Relaxed structures from a DFT study of these cases, among others:
- the reaction In(NMe2)* + F* + HNMe2(g) → In(NMe2)2* + HF(g) at a top In atom (originally bonded to 6 F) on InF3(01-12)
- the reaction In(NMe2)2* + F* → In vacancy + InF(NMe2)2(g) at a top In atom (originally bonded to 6 F) on InF3(01-12)
- the reaction In* + 3 F* → In vacancy + InF3(g) at a top In atom (originally bonded to 6 F) on InF3(01-12)
- the reaction In* + 3 F* + 2 HNMe2(g) → In vacancy + InF(NMe2)2(g) + 2 HF(g) at a top In atom (originally bonded to 6 F) on InF3(01-12)
- the vacancy left by removing a top In atom (originally bonded to 6 F) and 3 F on InF3(01-12)
- the etch reaction InF3(s) + 2 HNMe2(g) → InF(NMe2)2(g) + 2 HF(g) of bulk InF3 (R-3c)
- gaseous InF(NMe2)2
- the reaction In(NMe2)* + F* + Ga(NMe2)3(g) → In(NMe2)2* + GaF(NMe2)2(g) at a top In atom (originally bonded to 6 F) on InF3(01-12)

They can include metastable forms and reference structures, such as a clean host or a free molecule. Learned potentials proposed many of the starting structures, and made any amorphous part.

A slab (C4F70H12In24N2), relaxed in r2SCAN+rVV10 with the first 24 atoms held:
112
Lattice="11.4597 0 0 5.7299 10.2496 0 0 0 30" pbc="T T F"
F 4.925 1.24 6.003
F 10.655 1.24 6.003
F 7.801 6.435 6
F 13.531 6.436 6
F 10.554 8.828 6.565
F 16.284 8.828 6.565
F 7.689 9.105 6.56
F 13.419 9.105 6.56
F 5.389 3.709 6.727
F 11.118 3.709 6.727
F 2.524 3.971 6.723
F 8.254 3.971 6.723
In 0.406 0.037 7.272
In 6.136 0.037 7.272
F 1.966 1.437 7.312
F 7.696 1.437 7.312
In 3.796 2.465 7.317
In 9.526 2.465 7.317
In 6.662 5.218 7.319
In 12.392 5.218 7.319
F 4.825 6.239 7.313
F 10.555 6.239 7.314
In 9 7.645 7.278
In 14.73 7.645 7.277
F 4.72 0.989 8.486
F 10.45 0.99 8.475
F 7.562 6.713 8.466
F 13.285 6.719 8.462
F 9.639 8.358 9.13
F 15.362 8.383 9.114
F 12.495 9.551 9.104
F 3.704 3.345 9.188
F 9.474 3.315 9.223
F 6.642 4.277 9.169
F 12.335 4.289 9.179
F 6.764 9.652 9.17
F 5.84 6.75 10.485
F 11.565 6.742 10.529
F 8.758 0.857 10.608
F 8.823 5.898 10.61
F 14.517 5.895 10.583
F 3.005 0.851 10.678
F 5.974 1.756 10.666
F 11.702 1.746 10.755
In 9.837 2.544 11.145
In 4.109 2.556 11.073
In 6.964 5.105 11.06
In 12.678 5.087 11.077
In 15.521 7.633 11.06
In 9.798 7.652 11.103
In 12.677 10.224 11.062
In 6.943 10.231 11.21
F 13.65 8.437 11.44
F 5.11 4.303 11.522
F 7.926 8.436 11.483
F 16.602 9.307 11.603
F 10.876 9.355 11.588
F 2.338 3.453 11.669
F 8.067 3.457 11.68
F 10.866 4.267 11.66
F 4.406 6.771 12.939
F 7.178 0.691 13.001
F 4.271 1.82 13.015
F 7.287 5.891 12.97
F 12.991 5.884 12.995
F 10.16 6.917 13.026
F 10.043 1.773 13.093
F 1.257 0.561 13.25
F 6.317 3.46 13.63
F 14.868 9.112 13.656
F 12.188 3.329 13.816
F 8.98 9.196 13.802
F 11.82 8.894 14.691
In 4.906 2.563 14.84
F 9.062 3.742 14.799
In 7.299 4.872 14.781
In 12.895 4.989 14.85
In 4.317 7.618 14.819
In 13.467 10.13 14.818
F 3.256 3.866 14.943
In 10.036 7.771 14.924
In 10.711 2.395 14.981
F 6.019 8.787 14.97
In 7.684 10.133 15.159
F 5.723 6.195 15.375
F 8.618 6.269 15.43
F 14.303 6.336 15.525
F 11.527 6.447 15.484
F 6.283 1.156 15.59
F 9.074 1.231 15.62
F 3.519 1.271 15.584
F 6.103 3.753 16.132
F 11.544 4.019 16.138
F 14.542 8.82 16.115
N 12.028 1.166 16.323
N 8.948 8.828 16.539
H 2.055 2.66 16.682
H 16.261 9.931 16.67
H 10.655 10.076 16.774
H 7.259 7.589 16.904
C 11.195 0.329 17.223
C 1.401 1.996 17.233
C 8.117 7.996 17.432
C 9.963 9.499 17.379
H 2.026 1.335 17.844
H 10.583 0.969 17.866
H 12.226 2.583 17.898
H 8.69 7.166 17.855
H 10.526 8.748 17.947
H 6.108 9.974 17.87
H 9.494 10.175 18.102
H 7.764 8.612 18.268

A slab (C4F70H12In24N2), relaxed in r2SCAN+rVV10 with the first 24 atoms held:
112
Lattice="11.4597 0 0 5.7299 10.2496 0 0 0 30" pbc="T T F"
F 4.925 1.24 6.003
F 10.655 1.24 6.003
F 7.801 6.435 6
F 13.531 6.436 6
F 10.554 8.828 6.565
F 16.284 8.828 6.565
F 7.689 9.105 6.56
F 13.419 9.105 6.56
F 5.389 3.709 6.727
F 11.118 3.709 6.727
F 2.524 3.971 6.723
F 8.254 3.971 6.723
In 0.406 0.037 7.272
In 6.136 0.037 7.272
F 1.966 1.437 7.312
F 7.696 1.437 7.312
In 3.796 2.465 7.317
In 9.526 2.465 7.317
In 6.662 5.218 7.319
In 12.392 5.218 7.319
F 4.825 6.239 7.313
F 10.555 6.239 7.314
In 9 7.645 7.278
In 14.73 7.645 7.277
F 4.734 1 8.489
F 10.462 1.02 8.482
F 7.567 6.708 8.46
F 13.279 6.745 8.457
F 9.629 8.333 9.145
F 15.356 8.465 9.074
F 12.492 9.549 9.118
F 3.677 3.321 9.199
F 9.497 3.411 9.167
F 6.657 4.258 9.161
F 12.309 4.359 9.222
F 6.721 9.632 9.182
F 5.85 6.713 10.393
F 8.712 0.893 10.482
F 8.811 5.897 10.62
F 14.48 5.889 10.564
F 11.578 6.75 10.641
F 2.986 0.824 10.668
F 5.961 1.734 10.731
F 11.721 1.734 10.676
In 15.54 7.614 10.941
In 9.846 2.543 11.014
In 4.082 2.533 11.09
In 6.956 5.077 11.063
In 9.778 7.655 11.136
In 12.694 10.207 11.094
In 12.671 5.08 11.174
In 6.923 10.232 11.233
F 5.095 4.285 11.496
F 7.904 8.446 11.536
F 8.108 3.45 11.649
F 13.771 8.482 11.552
F 10.877 9.353 11.562
F 2.294 3.405 11.704
F 16.609 9.246 11.662
F 10.907 4.161 11.762
F 4.455 6.702 12.772
F 10.081 1.612 12.87
F 7.36 0.543 13.031
F 4.211 1.82 13.026
F 7.239 5.848 12.983
F 10.001 6.874 13.045
F 12.993 5.811 13.105
F 1.227 0.636 13.265
F 6.391 3.385 13.584
F 9.127 9.32 13.836
F 15.15 9.218 14.204
F 11.862 8.596 14.365
F 12.132 3.457 14.493
F 3.613 4.311 14.537
In 4.725 7.484 14.604
F 9.315 3.771 14.661
In 7.461 4.724 14.744
F 6.447 8.559 14.728
In 10.605 2.096 14.768
In 4.847 2.68 14.812
In 13.279 10.002 14.949
In 10.048 7.733 14.951
In 13.173 5.21 15.088
In 7.777 10.21 15.165
F 5.889 0.984 15.329
F 5.851 6.004 15.405
F 14.424 6.892 15.407
F 8.794 1.367 15.477
F 8.614 6.231 15.462
F 3.22 1.673 15.614
F 11.393 6.237 15.558
F 6.302 3.583 16.091
N 11.765 0.932 16.2
H 16.084 9.578 16.187
N 8.99 8.888 16.533
H 12.908 2.632 16.848
F 13.486 9.26 16.755
H 10.64 10.209 16.779
F 13.448 4.572 16.923
H 7.331 7.603 16.892
C 16.63 10.193 16.893
C 12.281 1.848 17.257
C 8.145 8.076 17.435
C 9.972 9.605 17.382
H 10.146 0.449 17.499
H 5.773 9.561 17.549
H 11.447 2.308 17.797
H 8.733 7.294 17.923
H 1.404 1.272 17.984
H 10.57 8.889 17.954
H 3.726 0.01 18.092
H 7.738 8.72 18.223

A slab (C4F70H12In24N2), relaxed in r2SCAN+rVV10 with the first 24 atoms held:
112
Lattice="11.4597 0 0 5.7299 10.2496 0 0 0 30" pbc="T T F"
F 4.925 1.24 6.003
F 10.655 1.24 6.003
F 7.801 6.435 6
F 13.531 6.436 6
F 10.554 8.828 6.565
F 16.284 8.828 6.565
F 7.689 9.105 6.56
F 13.419 9.105 6.56
F 5.389 3.709 6.727
F 11.118 3.709 6.727
F 2.524 3.971 6.723
F 8.254 3.971 6.723
In 0.406 0.037 7.272
In 6.136 0.037 7.272
F 1.966 1.437 7.312
F 7.696 1.437 7.312
In 3.796 2.465 7.317
In 9.526 2.465 7.317
In 6.662 5.218 7.319
In 12.392 5.218 7.319
F 4.825 6.239 7.313
F 10.555 6.239 7.314
In 9 7.645 7.278
In 14.73 7.645 7.277
F 4.733 1 8.492
F 10.45 0.993 8.473
F 7.563 6.712 8.461
F 13.266 6.748 8.452
F 9.632 8.353 9.134
F 15.35 8.441 9.089
F 12.503 9.575 9.127
F 3.697 3.336 9.189
F 9.471 3.327 9.216
F 6.654 4.264 9.163
F 12.326 4.319 9.189
F 6.732 9.634 9.178
F 5.848 6.735 10.426
F 14.493 5.905 10.534
F 8.751 0.869 10.588
F 8.811 5.908 10.611
F 11.585 6.781 10.577
F 2.987 0.837 10.68
F 5.971 1.741 10.732
F 11.703 1.739 10.72
In 15.533 7.623 10.979
In 4.095 2.54 11.074
In 9.84 2.548 11.129
In 6.96 5.093 11.056
In 12.669 5.097 11.101
In 9.788 7.661 11.116
In 12.696 10.213 11.11
In 6.918 10.227 11.218
F 5.099 4.297 11.49
F 7.91 8.439 11.501
F 10.853 4.278 11.645
F 13.745 8.478 11.563
F 10.876 9.361 11.577
F 2.33 3.458 11.654
F 8.078 3.465 11.702
F 16.596 9.262 11.662
F 4.405 6.683 12.819
F 7.296 0.625 13.048
F 10.118 1.758 13.04
F 4.192 1.87 13.042
F 7.229 5.868 12.978
F 13 5.906 13.011
F 10.069 6.891 13.032
F 1.225 0.571 13.248
F 6.291 3.439 13.617
F 12.208 3.396 13.823
F 9.038 9.281 13.797
F 14.987 9.1 14.103
F 11.783 8.794 14.468
F 9.288 3.901 14.666
In 7.405 4.769 14.747
In 4.515 7.428 14.694
F 6.255 8.522 14.803
In 10.741 2.378 14.943
In 4.823 2.645 14.856
F 3.35 4.123 14.942
In 12.902 5.063 14.893
In 10.013 7.781 14.921
In 13.325 10.124 14.962
In 7.682 10.135 15.139
F 5.721 5.968 15.405
F 8.55 6.303 15.427
F 5.986 1.081 15.508
F 8.905 1.448 15.473
F 11.434 6.384 15.537
F 14.265 6.592 15.476
F 3.262 1.516 15.602
F 6.262 3.628 16.119
H 16 9.764 16.055
F 11.756 3.902 16.203
N 11.823 0.949 16.259
N 8.931 8.865 16.527
F 13.759 9.176 16.642
H 10.585 10.181 16.75
C 16.588 10.229 16.834
H 7.28 7.58 16.903
H 1.773 2.307 17.111
C 1.014 1.604 17.426
C 8.103 8.047 17.435
H 5.655 9.463 17.41
C 9.922 9.58 17.361
H 10.153 0.483 17.497
H 8.697 7.259 17.909
H 10.523 8.86 17.928
H 11.732 2.128 18.031
H 1.478 0.832 18.05
H 9.423 10.239 18.08
H 7.707 8.685 18.234

A slab (C4F70H12In24N2), relaxed in r2SCAN+rVV10 with the first 24 atoms held:
112
Lattice="11.4597 0 0 5.7299 10.2496 0 0 0 30" pbc="T T F"
F 4.925 1.24 6.003
F 10.655 1.24 6.003
F 7.801 6.435 6
F 13.531 6.436 6
F 10.554 8.828 6.565
F 16.284 8.828 6.565
F 7.689 9.105 6.56
F 13.419 9.105 6.56
F 5.389 3.709 6.727
F 11.118 3.709 6.727
F 2.524 3.971 6.723
F 8.254 3.971 6.723
In 0.406 0.037 7.272
In 6.136 0.037 7.272
F 1.966 1.437 7.312
F 7.696 1.437 7.312
In 3.796 2.465 7.317
In 9.526 2.465 7.317
In 6.662 5.218 7.319
In 12.392 5.218 7.319
F 4.825 6.239 7.313
F 10.555 6.239 7.314
In 9 7.645 7.278
In 14.73 7.645 7.277
F 4.72 0.989 8.486
F 10.45 0.989 8.475
F 7.563 6.711 8.467
F 13.286 6.718 8.463
F 9.64 8.355 9.131
F 15.363 8.379 9.114
F 12.494 9.549 9.103
F 3.705 3.343 9.188
F 9.477 3.315 9.223
F 6.646 4.273 9.167
F 12.335 4.287 9.178
F 6.765 9.649 9.168
F 5.842 6.744 10.484
F 11.565 6.736 10.529
F 8.758 0.854 10.606
F 8.826 5.893 10.61
F 14.52 5.89 10.583
F 3.007 0.845 10.677
F 5.976 1.752 10.668
F 11.706 1.743 10.753
In 9.84 2.539 11.142
In 4.11 2.551 11.072
In 6.967 5.1 11.058
In 12.68 5.083 11.075
In 9.8 7.648 11.104
In 15.523 7.629 11.06
In 12.678 10.219 11.062
In 6.945 10.226 11.208
F 13.65 8.43 11.434
F 5.113 4.297 11.521
F 7.926 8.431 11.481
F 10.879 9.349 11.59
F 16.602 9.304 11.601
F 2.341 3.448 11.669
F 8.071 3.453 11.68
F 10.871 4.259 11.665
F 4.413 6.763 12.937
F 7.179 0.681 13.003
F 4.269 1.813 13.015
F 7.29 5.883 12.969
F 12.995 5.874 12.996
F 10.165 6.907 13.026
F 10.049 1.761 13.086
F 1.262 0.551 13.248
F 6.316 3.449 13.628
F 14.862 9.095 13.653
F 12.2 3.312 13.819
F 8.979 9.179 13.802
F 11.815 8.89 14.696
In 4.909 2.55 14.84
F 9.058 3.724 14.79
In 7.3 4.861 14.778
In 12.897 4.977 14.85
In 4.319 7.607 14.818
In 13.468 10.118 14.82
In 10.037 7.757 14.925
In 10.712 2.384 14.974
F 3.258 3.852 14.951
F 6.014 8.784 14.97
In 7.686 10.123 15.158
F 5.732 6.19 15.374
F 8.628 6.248 15.432
F 14.308 6.324 15.524
F 11.537 6.441 15.486
F 6.29 1.148 15.594
F 9.081 1.215 15.616
F 3.526 1.255 15.584
F 6.105 3.743 16.131
F 11.532 4.012 16.13
F 14.547 8.81 16.115
N 12.033 1.161 16.321
N 8.945 8.813 16.539
H 2.058 2.659 16.664
H 16.281 9.914 16.682
H 10.65 10.061 16.782
H 7.256 7.571 16.892
C 11.202 0.33 17.228
C 1.407 1.998 17.223
C 8.109 7.981 17.427
C 9.957 9.482 17.384
H 2.035 1.344 17.836
H 10.578 0.973 17.856
H 12.233 2.589 17.886
H 8.68 7.152 17.855
H 6.118 9.994 17.891
H 10.519 8.729 17.951
H 9.485 10.154 18.108
H 7.748 8.597 18.259
